Relaxed crystal structures

Sr6CdHf(BO3)6 (R-3), relaxed in r2SCAN:
{"group": "R-3", "cell": {"a": 12.229, "c": 9.318}, "sites": [["Sr", "18f", 0.0343, 0.467, 0.3125], ["Cd", "3a", 0, 0, 0], ["Hf", "3b", 0, 0, 0.5], ["B", "18f", 0.0599, 0.1947, 0.2364], ["O", "18f", 0.0092, 0.265, 0.1883], ["O", "18f", 0.031, 0.8666, 0.1533], ["O", "18f", 0.0443, 0.1591, 0.3817]]}

Ba6SrZr(BO3)6 (R-3), relaxed in r2SCAN:
{"group": "R-3", "cell": {"a": 12.982, "c": 9.627}, "sites": [["Ba", "18f", 0.0371, 0.4678, 0.3092], ["Sr", "3a", 0, 0, 0], ["Zr", "3b", 0, 0, 0.5], ["B", "18f", 0.0596, 0.1925, 0.2433], ["O", "18f", 0.0092, 0.2575, 0.1995], ["O", "18f", 0.0377, 0.8692, 0.1605], ["O", "18f", 0.0423, 0.1517, 0.3822]]}

Sr6BiAl(BO3)6 (R-3), relaxed in r2SCAN:
{"group": "R-3", "cell": {"a": 12.234, "c": 9.146}, "sites": [["Sr", "18f", 0.0419, 0.472, 0.3039], ["Bi", "3a", 0, 0, 0], ["Al", "3b", 0, 0, 0.5], ["B", "18f", 0.0572, 0.1914, 0.2471], ["O", "18f", 0.0073, 0.2619, 0.1965], ["O", "18f", 0.0322, 0.866, 0.1572], ["O", "18f", 0.0386, 0.1485, 0.3896]]}

Sr6YAl(BO3)6 (R-3), relaxed in r2SCAN:
{"group": "R-3", "cell": {"a": 12.164, "c": 9.089}, "sites": [["Sr", "18f", 0.042, 0.4725, 0.3045], ["Y", "3a", 0, 0, 0], ["Al", "3b", 0, 0, 0.5], ["B", "18f", 0.0573, 0.1901, 0.244], ["O", "18f", 0.0088, 0.2633, 0.195], ["O", "18f", 0.0312, 0.8701, 0.151], ["O", "18f", 0.0413, 0.1494, 0.3884]]}

Sr6ScAl(BO3)6 (R-3), relaxed in r2SCAN:
{"group": "R-3", "cell": {"a": 12.04, "c": 9.002}, "sites": [["Sr", "18f", 0.0401, 0.4727, 0.305], ["Sc", "3a", 0, 0, 0], ["Al", "3b", 0, 0, 0.5], ["B", "18f", 0.056, 0.1864, 0.2388], ["O", "18f", 0.0108, 0.2643, 0.1914], ["O", "18f", 0.0279, 0.8754, 0.1428], ["O", "18f", 0.0439, 0.1501, 0.3862]]}

Sr6CaZr(BO3)6 (R-3), relaxed in r2SCAN:
{"group": "R-3", "cell": {"a": 12.298, "c": 9.349}, "sites": [["Sr", "18f", 0.0365, 0.4664, 0.3133], ["Ca", "3a", 0, 0, 0], ["Zr", "3b", 0, 0, 0.5], ["B", "18f", 0.0598, 0.1968, 0.2371], ["O", "18f", 0.006, 0.264, 0.1906], ["O", "18f", 0.0353, 0.8673, 0.1531], ["O", "18f", 0.0449, 0.1601, 0.3819]]}

Sr6CaHf(BO3)6 (R-3), relaxed in r2SCAN:
{"group": "R-3", "cell": {"a": 12.291, "c": 9.325}, "sites": [["Sr", "18f", 0.0362, 0.4666, 0.3128], ["Ca", "3a", 0, 0, 0], ["Hf", "3b", 0, 0, 0.5], ["B", "18f", 0.0597, 0.1961, 0.2376], ["O", "18f", 0.0068, 0.2641, 0.1906], ["O", "18f", 0.0345, 0.8669, 0.1538], ["O", "18f", 0.0437, 0.1587, 0.3825]]}

Sr6CdZr(BO3)6 (R-3), relaxed in r2SCAN:
{"group": "R-3", "cell": {"a": 12.232, "c": 9.343}, "sites": [["Sr", "18f", 0.0346, 0.4669, 0.3131], ["Cd", "3a", 0, 0, 0], ["Zr", "3b", 0, 0, 0.5], ["B", "18f", 0.0602, 0.1954, 0.2358], ["O", "18f", 0.0087, 0.265, 0.188], ["O", "18f", 0.0315, 0.8667, 0.1527], ["O", "18f", 0.0456, 0.1605, 0.381]]}

Sr6MgHf(BO3)6 (R-3), relaxed in r2SCAN:
{"group": "R-3", "cell": {"a": 12.088, "c": 9.241}, "sites": [["Sr", "18f", 0.0336, 0.4681, 0.3132], ["Mg", "3a", 0, 0, 0], ["Hf", "3b", 0, 0, 0.5], ["B", "18f", 0.0592, 0.1911, 0.2304], ["O", "18f", 0.0111, 0.2663, 0.1859], ["O", "18f", 0.0285, 0.874, 0.1423], ["O", "18f", 0.0497, 0.1606, 0.3786]]}

Sr6YSc(BO3)6 (R-3), relaxed in r2SCAN:
{"group": "R-3", "cell": {"a": 12.253, "c": 9.268}, "sites": [["Sr", "18f", 0.0428, 0.4697, 0.3093], ["Y", "3a", 0, 0, 0], ["Sc", "3b", 0, 0, 0.5], ["B", "18f", 0.0574, 0.1968, 0.2385], ["O", "18f", 0.0022, 0.2626, 0.1901], ["O", "18f", 0.0381, 0.8739, 0.147], ["O", "18f", 0.0499, 0.1641, 0.3829]]}

Sr6CaSn(BO3)6 (R-3), relaxed in r2SCAN:
{"group": "R-3", "cell": {"a": 12.309, "c": 9.203}, "sites": [["Sr", "18f", 0.034, 0.466, 0.3078], ["Ca", "3a", 0, 0, 0], ["Sn", "3b", 0, 0, 0.5], ["B", "18f", 0.0575, 0.1929, 0.2402], ["O", "18f", 0.0091, 0.2636, 0.188], ["O", "18f", 0.031, 0.8675, 0.1598], ["O", "18f", 0.0362, 0.1587, 0.388]]}

Sr6CdSn(BO3)6 (R-3), relaxed in r2SCAN:
{"group": "R-3", "cell": {"a": 12.254, "c": 9.199}, "sites": [["Sr", "18f", 0.0324, 0.4661, 0.3078], ["Cd", "3a", 0, 0, 0], ["Sn", "3b", 0, 0, 0.5], ["B", "18f", 0.0573, 0.1916, 0.2392], ["O", "18f", 0.0105, 0.264, 0.1868], ["O", "18f", 0.0285, 0.8677, 0.1591], ["O", "18f", 0.0371, 0.1591, 0.3874]]}

Sr6ScGa(BO3)6 (R-3), relaxed in r2SCAN:
{"group": "R-3", "cell": {"a": 12.069, "c": 9.051}, "sites": [["Sr", "18f", 0.0404, 0.4721, 0.3053], ["Sc", "3a", 0, 0, 0], ["Ga", "3b", 0, 0, 0.5], ["B", "18f", 0.0559, 0.1883, 0.2367], ["O", "18f", 0.0091, 0.264, 0.188], ["O", "18f", 0.0292, 0.8766, 0.1428], ["O", "18f", 0.0463, 0.157, 0.3853]]}
